Relaxed structures: amorphous Sb55P15Te30

A learned potential made each cell by melting and quenching, and DFT then relaxed it at 0 K.

A cell of the glass, with its volume free (15 P, 55 Sb and 30 Te atoms), relaxed in r2SCAN+rVV10:
100
Lattice="14.7042 0 0 0 14.7042 0 0 0 14.7042" pbc="T T T"
Sb 4.094 13.04 0.072
Sb 2.306 0.616 0.359
Te 12.745 13.412 0.472
Sb 4.239 2.7 0.849
Sb 2.708 6.545 0.803
Sb 1.039 10.352 0.808
Te 6.568 14.077 1.288
Sb 14.539 6.162 1.365
Sb 5.07 8.931 1.522
Sb 8.359 3.271 1.662
Sb 14.058 1.895 1.8
Te 11.028 7.448 1.869
Te 7.699 10.076 1.893
Sb 10.314 12.18 2.074
Sb 9.949 0.816 2.255
Te 12.172 9.998 2.3
Sb 3.443 11.221 2.288
Sb 7.634 6.077 2.366
P 0.581 4.02 2.644
Te 1.275 0.348 3.19
Sb 3.383 4.19 3.225
P 11.6 4.273 3.19
Sb 0.691 8.078 3.43
Sb 0.064 12.143 3.829
Sb 12.106 1.81 3.916
Sb 9.497 7.087 4.289
Te 4.76 7.94 4.268
Sb 5.112 0.523 4.513
Sb 5.867 5.255 4.46
Te 7.257 2.37 4.607
P 12.909 5.34 4.635
P 0.093 4.194 4.751
P 10.046 4.581 4.756
Sb 10.529 11.852 4.91
Sb 12.965 8.219 5.128
P 12.992 13.57 5.086
Sb 1.84 6.137 5.203
Sb 2.893 2.196 5.291
Te 6.082 11.772 5.346
Sb 8.331 10.003 5.41
P 14.139 10.535 5.849
Sb 2.126 12.54 5.911
Te 9.478 14.231 6.075
P 14.207 0.353 6.272
P 11.639 4.666 6.296
P 1.395 10.164 6.762
P 13.183 12.255 6.884
Sb 4.493 3.878 7.091
Te 8.229 6.043 7.118
Sb 6.027 14.306 7.139
Te 14.595 7.137 7.284
P 0.297 13.422 7.535
Sb 12.179 1.232 7.658
Sb 6.918 2.546 7.673
Sb 11.029 6.83 7.652
Sb 5.212 9.982 7.704
Te 9.682 9.997 7.856
Sb 0.001 4.171 8.3
Sb 3.84 6.564 8.377
Te 3.518 14.004 8.373
Sb 10.817 13.56 8.609
Sb 7.356 8.121 9.007
Sb 3.196 2.509 9.306
Sb 1.105 10.957 9.261
Te 6.738 11.681 9.453
Te 9.917 2.959 9.631
Te 14.104 1.601 9.785
P 5.815 6.12 9.95
Sb 12.721 5.434 9.954
Te 3.32 9.238 10.016
Te 13.589 9.304 10.014
Sb 8.789 0.416 10.079
Sb 2.116 5.057 10.121
Te 5.757 2.789 10.463
Te 9.473 6.479 11.009
Te 12.801 13.088 11.008
Sb 4.482 11.975 11.071
Sb 12.169 2.987 11.421
Sb 5.462 0.07 11.687
Sb 14.576 6.748 11.823
P 5.236 7.113 11.846
P 6.69 8.777 11.834
Te 9.889 10.486 12.114
Te 2.834 0.917 12.152
Sb 8.241 4.23 12.255
Sb 12.744 10.44 12.601
Sb 9.347 14.44 12.833
Sb 14.436 14.263 12.991
Te 1.444 12.009 13.135
Sb 8.742 8.079 13.249
Te 0.15 4.137 13.332
Sb 5.507 10.474 13.337
Sb 3.057 4.423 13.505
Te 12.506 7.617 13.492
Te 2.165 8.56 13.591
Te 6.205 5.695 13.762
Sb 7.037 1.257 13.881
Sb 11.37 1.132 14.431
Te 10.142 4.33 14.351
Sb 7.968 11.846 14.405

A cell of the glass, with its volume free (15 P, 55 Sb and 30 Te atoms), relaxed in r2SCAN+rVV10:
100
Lattice="14.6775 0 0 0 14.6775 0 0 0 14.6775" pbc="T T T"
Sb 14.577 6.79 0.015
Sb 11.04 1.02 0.187
Te 13.766 9.732 0.209
Sb 3.763 13.056 0.212
Sb 8.493 14.143 0.609
Te 8.73 9.714 0.743
Sb 3.258 2.887 0.893
Te 5.927 3.648 1.253
Sb 2.712 9.575 1.379
Te 2.327 6.787 1.568
Sb 8.713 5.787 1.691
Te 6.152 12.088 1.682
Sb 10.954 7.7 1.768
Sb 12.991 14.504 1.987
Sb 2.993 0.294 2.11
Sb 11.517 11.95 2.059
Sb 6.547 7.7 2.273
Te 13.233 5.982 2.39
Sb 7.323 1.66 2.759
Te 10.823 3.176 2.864
Sb 0.705 12.109 3.229
Te 0.086 2.587 3.281
Te 14.628 9.377 3.413
Sb 4.705 10.14 3.427
Te 9.527 13.342 3.684
Sb 5.405 14.35 3.717
Sb 5.015 6.015 4.192
Sb 11.388 0.704 4.335
Sb 9.271 5.003 4.444
P 3.217 2.498 4.632
Te 3.143 12.218 4.703
P 1.521 1.092 4.817
P 1.342 5.371 4.847
Sb 10.842 7.515 4.784
Sb 8.322 8.915 5.027
P 3.566 7.962 5.184
Sb 6.784 3.077 5.29
Sb 13.753 13.252 5.348
P 13.492 3.006 5.466
P 4.746 1.409 5.716
Sb 11.891 11.083 5.753
P 14.106 5.111 5.912
P 2.857 4.188 5.986
P 1.643 7.237 5.985
Sb 13.828 9.022 6.119
Sb 7.016 6.623 6.295
P 0.255 1.714 6.602
Te 7.416 13.549 6.613
Sb 8.684 1.478 6.771
Te 5.7 10.67 7.181
P 1.529 3.24 7.475
Te 10.539 4.109 7.511
Sb 4.774 8.029 7.536
Te 1.376 10.272 7.481
Sb 3.611 0.045 7.566
Sb 8.542 10.42 7.573
Sb 0.804 12.983 7.632
Sb 11.638 6.679 7.826
P 0.193 4.925 7.99
P 1.759 6.466 8.125
Sb 11.452 14.57 8.401
Te 11.863 10.669 8.562
Sb 12.926 2.327 8.934
Te 5.338 3.653 9.141
Sb 9.538 8.105 9.227
Sb 6.151 13.856 9.158
Sb 7.518 1.783 9.448
Sb 2.657 2.047 9.511
Sb 13.464 12.981 9.699
Sb 7.998 5.794 9.98
Sb 0.442 8.034 9.966
Te 5.904 7.588 10.48
Te 8.441 12.183 10.471
Te 0.157 0.858 10.571
Sb 12.837 6.154 10.614
Sb 4.466 10.579 10.663
Te 2.582 12.818 10.847
Sb 10.036 0.475 10.922
Sb 11.014 3.338 10.923
Sb 0.413 4.323 11.313
Sb 10.367 9.536 11.605
Te 5.375 3.831 11.917
Te 1.982 6.651 11.935
Te 13.747 10.367 12.131
P 3.111 9.436 12.505
Sb 6.585 11.445 12.496
Sb 5.019 14.389 12.605
Te 12.067 14.18 12.689
Sb 3.061 1.901 12.837
Te 8.974 5.714 12.757
Sb 7.746 8.738 12.771
Sb 11.452 7.196 13.008
Te 7.457 1.136 13.23
Sb 1.508 11.53 13.186
Sb 11.633 3.741 13.741
Te 14.495 3.607 13.963
Te 1.084 14.62 14.093
P 4.517 9.476 14.188
Sb 10.178 11.891 14.191
Te 5.403 7.087 14.358

A cell of the glass, with its volume free (15 P, 55 Sb and 30 Te atoms), relaxed in r2SCAN+rVV10:
100
Lattice="14.6425 0 0 0 14.6425 0 0 0 14.6425" pbc="T T T"
Te 4.848 1.444 0.034
Sb 7.094 14.33 0.123
Sb 5.386 11.796 0.234
Te 1.817 3.403 0.256
P 6.159 5.96 0.654
Sb 10.26 7.309 0.928
Sb 0.882 9.685 0.973
Te 12.52 3.589 1.054
Te 10.994 14.296 1.078
Te 3.772 8.99 1.243
P 7.489 4.35 1.323
Te 8.498 11.191 1.724
Sb 13.388 13.154 2.188
Sb 14.471 5.374 2.261
Sb 2.021 0.54 2.456
P 5.005 5.882 2.594
Te 7.439 0.896 2.691
P 5.847 3.793 2.775
Sb 10.823 9.887 2.789
Sb 10.491 2.131 2.958
Sb 4.901 12.641 2.966
P 8.723 5.208 3.086
Te 2.052 12.412 3.125
P 7.876 7.237 3.297
Te 13.897 9.211 3.309
Sb 5.276 9.844 3.506
Te 14.093 0.923 3.558
Sb 12.506 6.458 4.105
P 7.427 3.905 4.368
Sb 2.929 4.353 4.355
P 6 6.917 4.355
Te 2.001 7.107 4.395
Sb 11.871 12.108 4.431
Sb 7.815 13.497 4.644
Te 3.724 1.143 4.676
Sb 9.63 8.221 4.988
Te 11.5 3.806 5.108
Sb 10.46 14.606 5.076
Te 0.548 3.524 5.601
P 6.651 5.357 5.778
Sb 3.449 9.943 5.758
Te 7.799 10.204 5.918
Sb 14.558 6.268 6.188
Sb 2.299 13.979 6.435
Sb 14.518 9.45 6.611
Sb 4.589 4.12 6.726
Sb 9.172 2.267 6.761
Sb 13.855 12.341 6.781
Te 4.714 12.411 6.783
Te 6.875 0.514 6.861
Sb 5.536 8.553 7.261
Sb 11.748 9.181 7.333
Te 13.16 1.095 7.407
Sb 9.566 12.841 7.729
Te 3.486 6.415 8.041
Sb 9.229 6.459 8.094
Sb 12.556 4.767 8.397
Te 2.371 1.235 8.574
Sb 10.623 0.762 8.744
Sb 11.932 11.592 8.852
Sb 1.348 9.384 9.148
Te 1.354 12.173 9.135
Sb 4.763 10.512 9.338
Te 8.569 3.997 9.377
Sb 11.62 7.308 9.549
Sb 7.741 11.077 9.5
P 0.156 4.142 9.574
Sb 14.549 0.448 9.79
Sb 7.477 7.788 9.98
Sb 5.169 6.027 10.384
Te 5.568 1.613 10.496
Sb 11.127 3.35 10.601
Sb 8.398 0.354 10.888
P 0.367 5.817 10.995
Sb 4.524 13.559 10.973
P 14.171 2.693 11.133
Te 14.075 9.036 11.215
P 2.315 5.051 11.616
Te 4.394 8.41 11.631
Te 11.168 13.76 11.604
Te 9.727 9.742 11.835
Sb 7.096 12.586 11.888
P 11.764 5.556 12.096
Sb 1.895 2.496 12.209
Sb 14.039 11.855 12.167
Te 8.067 6.103 12.335
P 13.776 5.014 12.674
Sb 6.176 3.193 12.818
Te 2.023 10.977 12.871
Sb 8.768 1.975 13.225
Sb 11.761 8.368 13.352
Sb 12.201 1.044 13.489
Sb 3.314 13.44 13.688
Sb 9.95 11.928 13.789
Te 0.137 14.586 13.778
Sb 2.601 6.003 13.983
Sb 10.375 4.756 14.11
Sb 7.639 7.978 14.448
Sb 14.51 7.053 14.501
Sb 12.622 10.833 14.602

A cell of the glass, with its volume free (15 P, 55 Sb and 30 Te atoms), relaxed in r2SCAN+rVV10:
100
Lattice="14.7829 0 0 0 14.7829 0 0 0 14.7829" pbc="T T T"
P 13.064 8.934 0.107
Te 14.651 3.216 0.485
P 0.493 8.71 0.477
P 12.734 6.801 0.875
Sb 6.716 13.521 0.924
Te 10.986 0.671 1.156
Te 4.906 9.607 1.368
Sb 2.785 11.452 1.472
P 0.088 6.823 1.551
Sb 3.067 5.532 1.735
Sb 11.161 12.613 1.727
Sb 6.986 1.368 2.037
Sb 4.05 13.975 2.045
Sb 2.664 2.673 2.212
Sb 8.078 9.72 2.226
Te 5.915 5.107 2.281
Te 10.953 9.281 2.775
Sb 13.407 2.613 3.036
Sb 8.412 12.484 3.049
Sb 9.673 5.306 3.2
Te 0.405 14.117 3.241
Sb 14.192 10.227 3.498
Sb 9.391 0.833 3.553
P 14.755 7.626 3.611
Sb 5.127 2.787 3.862
Te 12.405 5.124 3.969
Te 2.423 8.176 4.026
Sb 2.046 11.075 4.279
Sb 12.674 13.034 4.285
Sb 1.008 3.404 4.508
Te 4.8 14.05 4.815
Sb 8.515 3.212 4.968
Sb 6.096 11.536 5.036
P 7.875 8.63 5.24
P 8.801 6.6 5.294
Sb 1.543 0.715 5.463
P 5.809 7.737 5.472
Te 11.939 0.723 5.631
P 6.735 5.665 5.553
Sb 10.885 9.148 5.6
Sb 10.171 11.892 5.916
Te 3.929 4.708 6.184
Sb 13.735 9.551 6.249
Sb 7.99 -0.001 6.719
Sb 14.272 6.462 6.914
Sb 2.38 6.978 6.864
Te 4.211 10.515 6.943
Sb 10.384 3.906 7.057
Sb 14.161 0.587 7.375
P 9.32 6.255 7.421
P 7.975 9.056 7.379
Sb 7.71 11.784 7.376
Sb 13.977 12.296 7.498
P 7.12 5.842 7.736
P 6.098 7.918 7.714
Sb 6.356 3.097 8.141
Te 14.044 3.584 8.079
Te 5.682 0.291 8.312
Sb 1.491 9.609 8.632
Sb 11.328 12.157 8.56
Te 9.728 0.377 8.923
Te 11.838 9.42 9.094
Sb 1.933 3.262 9.264
Sb 8.979 3.037 9.444
Sb 4.675 11.851 9.542
Sb 14.579 7.413 9.649
Te 2.306 13.523 9.638
Te 2.334 6.013 9.817
Sb 0.226 11.688 10.193
Sb 3.738 9.253 10.402
Te 5.047 3.925 10.549
Te 7.54 9.9 10.582
Sb 7.218 7.103 10.907
Te 9.984 6.294 11.051
Sb 12.993 4.729 11.226
Sb 4.739 1.215 11.386
Sb 7.763 13.397 11.421
Sb 14.149 0.716 11.687
Te 11.771 2.27 11.85
Sb 10.786 9.498 11.795
Sb 0.835 3.184 11.967
Te 7.477 1.366 12.216
Sb 11.795 12.288 12.19
Te 2.337 10.232 12.631
P 12.998 8.34 12.746
Te 5.284 12.699 12.698
Sb 1.112 7.674 12.983
Sb 5.957 9.881 13.319
P 12.61 6.272 13.423
Sb 3.149 2.123 13.619
Te 3.135 5.717 13.715
Te 6.853 6.842 13.706
Sb 9.379 12.857 13.809
Sb 9.898 6.535 13.938
Te 2.092 14.306 13.897
Sb 8.712 10.092 14.234
Te 13.659 11.984 14.251
Sb 14.225 0.375 14.568
Sb 6.922 3.39 14.73
Te 9.723 3.773 14.768

A cell of the glass, with its volume free (15 P, 55 Sb and 30 Te atoms), relaxed in r2SCAN+rVV10:
100
Lattice="14.6251 0 0 0 14.6251 0 0 0 14.6251" pbc="T T T"
Sb 2.548 10.315 0.214
Te 12.592 9.379 0.333
Te 0.895 12.953 0.292
Sb 6.599 5.188 0.352
Sb 10.881 6.571 0.44
Sb 9.255 4.159 0.93
Sb 1.757 6.295 0.912
Te 4.217 7.817 0.878
Sb 6.498 13.045 0.879
Sb 12.667 12.225 1.062
Te 12.643 1.159 1.356
Te 13.23 5.228 1.366
P 3.732 1.682 1.67
Sb 0.705 2.24 1.658
Te 4.178 11.527 2.148
Sb 0.758 8.762 2.236
Sb 9.169 1.124 2.336
P 5.675 2.538 2.326
Sb 10.055 12.968 2.677
Sb 1.038 14.218 2.848
Te 7.085 6.013 3.046
P 3.568 0.039 3.113
P 6.733 0.673 3.05
Sb 3.074 4.879 3.093
Sb 9.87 9.941 3.28
Te 10.587 7.042 3.546
Sb 6.999 9.634 3.644
Te 13.587 11.426 3.646
Sb 13.4 7.098 3.733
Sb 4.588 7.21 3.927
Sb 7.231 12.469 4.416
P 5.146 2.994 4.452
Te 10.789 3.023 4.667
Sb 0.695 4.566 4.677
Sb 12.891 1.112 4.844
Sb 2.055 9.338 4.815
P 3.598 1.427 4.87
P 6.619 1.352 5.139
P 4.717 12.905 5.068
Sb 11.622 13.096 5.064
Sb 14.093 8.912 6.094
P 4.949 0.209 6.184
Sb 10.207 10.199 6.162
Te 1.619 13.509 6.315
Sb 1.731 2.449 6.401
Sb 7.911 5.937 6.447
Sb 7.659 8.845 6.396
Sb 1.537 6.933 6.506
Sb 8.746 2.492 6.625
P 4.686 11.32 6.587
Te 5.085 6.049 6.748
Sb 8.103 12.04 7.114
Sb 12.481 4.592 7.18
Te 9.633 14.423 7.187
P 2.533 11.354 7.253
Te 11.469 7.181 7.605
Te 13.044 0.903 7.724
Sb 13.887 12.682 8.026
P 5.282 12.583 8.317
Sb 3.325 3.832 8.453
Sb 5.989 2.674 8.713
Sb 2.769 8.594 8.818
Te 10.626 3.278 8.951
Sb 0.122 5.24 8.972
P 3.102 12.503 9.1
Sb 9.105 5.962 9.208
Sb 0.122 9.693 9.197
Te 11.283 11.621 9.187
Sb 6.127 8.539 9.337
P 5.794 11.058 9.838
Te 2.096 1.653 9.969
Te 8.835 8.836 10.024
Sb 14.12 2.701 10.224
Sb 13.269 7.38 10.325
Te 6.644 4.81 10.473
P 3.698 10.849 10.487
Sb 5.173 0.646 10.615
Te 7.923 14.574 10.682
Sb 11.559 13.928 10.786
Sb 2.876 6.511 10.862
Te 14.422 13.448 10.897
Sb 7.949 11.769 11.256
Sb 0.049 10.709 12.002
Te 11.04 5.659 12.137
Sb 4.941 8.284 12.074
Sb 11.861 9.967 12.214
Te 0.684 7.429 12.497
Te 3.465 12.366 12.477
Sb 9.662 3.215 12.854
Sb 7.489 7.051 12.911
Sb 5.689 2.245 12.99
Te 14.008 3.829 12.951
Te 10.641 12.453 13.058
Sb 12.112 1.674 13.211
Te 3.333 3.831 13.394
Sb 1.384 1.777 13.497
Sb 6.283 10.951 13.509
Te 8.511 0.442 14.278
Sb 4.357 0.078 14.365
Te 8.48 9.277 14.433

A cell of the glass, with its volume free (15 P, 55 Sb and 30 Te atoms), relaxed in r2SCAN+rVV10:
100
Lattice="14.7288 0 0 0 14.7288 0 0 0 14.7288" pbc="T T T"
Sb 1.321 14.524 0.422
Te 10.607 8.349 0.464
P 13.413 12.106 0.502
Te 5.334 11.222 0.829
Sb 11.66 2.581 1.108
Sb 2.679 4.824 1.201
Te 3.615 7.505 1.35
P 13.564 14.139 1.419
Sb 5.05 14.095 1.642
Sb 14.653 5.51 1.655
Te 9.659 12.15 1.725
Te 6.161 2.392 1.784
Te 9.311 4.763 2.361
Sb 6.907 6.278 2.358
Sb 13.135 10.351 2.389
Sb 8.113 8.967 2.514
Sb 8.642 1.144 2.622
Sb 11.377 6.678 2.669
Te 2.504 0.646 2.778
Sb 14.042 2.984 2.909
Te 0.956 11.561 2.878
Sb 7.516 13.264 3.403
Sb 0.18 7.572 3.722
Sb 3.731 10.477 3.664
Sb 3.032 7.714 4.176
Sb 12.159 14.612 4.25
Te 10.157 8.4 4.528
Te 11.764 11.814 4.48
Te 6.422 9.897 4.724
Sb 12.445 4.465 4.838
Te 2.688 3.756 5.028
Te 5.081 14.195 5.02
Sb 6.631 5.544 5.14
Sb 5.364 2.537 5.228
Te 8.483 2.153 5.307
Sb 0.027 14.318 5.502
Sb 0 5.803 5.954
Te 8.778 12.572 6.069
Sb 14.243 9.956 6.279
Sb 2.982 11.642 6.274
Sb 9.168 5.779 6.505
Sb 10.377 0.291 6.577
Sb 5.599 7.84 6.564
Sb 0.128 1.947 7.175
Te 12.148 2.848 7.158
Te 2.066 9.081 7.157
Sb 12.972 7.612 7.426
Sb 3.438 4.944 7.529
Sb 6.493 13.688 7.464
Sb 8.248 8.254 7.665
Te 3.039 0.397 7.901
Te 5.221 11.146 7.922
Sb 14.359 12.641 7.931
P 11.905 13.429 8.149
Sb 5.002 2.544 8.157
Te 8.255 3.803 8.38
Te 1.257 4.737 9.322
Te 11.467 9.899 9.319
Sb 0.27 7.478 9.576
P 12.166 0.313 9.656
Sb 10.019 12.48 9.697
Sb 0.015 0.502 9.764
Te 8.424 0.454 9.765
Sb 11.683 5.725 10.033
Sb 7.414 7.724 10.347
Te 3.909 7.909 10.545
Sb 13.996 10.622 10.451
Sb 3.618 14.339 10.642
Te 2.548 11.736 10.714
Sb 6.87 11.117 10.759
Sb 7.602 4.881 10.897
P 5.083 4.229 11.089
P 11.39 13.935 11.403
P 13.621 6.561 11.511
Sb 10.121 7.688 11.465
Sb 6.53 13.989 11.523
Te 11.055 3.398 11.554
P 12.972 12.545 12.025
Sb 2.111 2.433 12.115
P 5.671 2.492 12.327
Sb 4.584 10.149 12.325
P 14.674 13.799 12.444
Sb 12.917 8.907 12.613
Sb 4.524 6.18 12.676
P 13.577 0.946 12.971
Sb 8.669 10.409 12.959
Te 1.862 5.202 13.138
P 11.967 11.608 13.724
Sb 4.045 14.346 13.729
P 4.056 2.139 13.771
Sb 12.384 4.566 13.763
Sb 9.777 5.981 13.835
Te 6.892 8.369 13.798
Te 9.161 1.207 13.904
P 0.458 1.959 14.063
Sb 7.457 3.342 14.054
Te 0.359 8.694 14.444
Sb 7.625 12.644 14.513
P 12.26 0.342 14.673
Sb 1.159 11.456 14.662
